Relaxed surfaces of WGe2 (I4/mmm)

Miller indices refer to the conventional cell with roughly a = 3.3 Å, c = 8.2 Å. A slab's termination, or an adsorbate's site, needn't be the most stable one. Unless it was free, the lattice is the bulk crystal's, which may come from another functional.

A (110) slab (8 Ge and 4 W atoms), relaxed in r2SCAN:
12
Lattice="4.6999 0 0 -2.3499 4.0896 0 0 0 21.7898" pbc="T T F"
Ge 2.35 1.273 7.243
Ge 0 2.817 7.243
W 0 0 7.54
Ge 0 1.358 9.693
Ge 2.35 2.732 9.693
W 2.35 0 9.77
W 0 0 12.02
Ge 2.35 1.358 12.096
Ge 0 2.732 12.096
W 2.35 0 14.25
Ge 0 1.273 14.546
Ge 2.35 2.817 14.546

A (110) slab with CO added as an adsorbate (1 C, 24 Ge, 1 O and 12 W atoms), relaxed in r2SCAN with the first 18 atoms held:
38
Lattice="-7.0498 4.0896 0 -7.0498 -4.0896 0 0 0 21.7898" pbc="T T F"
Ge -11.75 -1.273 5.993
Ge -7.05 -1.273 5.993
Ge -2.35 -1.273 5.993
Ge -11.75 1.273 5.993
Ge -7.05 1.273 5.993
Ge -2.35 1.273 5.993
W -9.4 0 6.29
W -4.7 0 6.29
W 0 0 6.29
Ge -7.05 -2.732 8.443
Ge -9.4 -1.358 8.443
Ge -4.7 -1.358 8.443
Ge -9.4 1.358 8.443
Ge -4.7 1.358 8.443
Ge -7.05 2.732 8.443
W -11.75 0 8.52
W -7.05 0 8.52
W -2.35 0 8.52
Ge -4.7 -2.717 10.845
Ge -7.052 -1.353 10.845
Ge -2.347 -1.353 10.845
W -14.078 0 10.793
W -9.422 0 10.792
W -4.7 -0.001 10.752
Ge -7.052 1.353 10.845
Ge -2.347 1.352 10.845
Ge -4.7 2.716 10.846
W -7.061 0 13.006
W -2.338 0 13.007
W -11.75 -0.001 13.073
Ge -7.074 -2.799 13.279
Ge -9.375 -1.29 13.281
Ge -4.7 -1.267 13.281
Ge -9.375 1.289 13.281
Ge -4.699 1.262 13.282
Ge -7.074 2.797 13.278
C -11.746 -0.009 15.074
O -11.743 -0.015 16.228
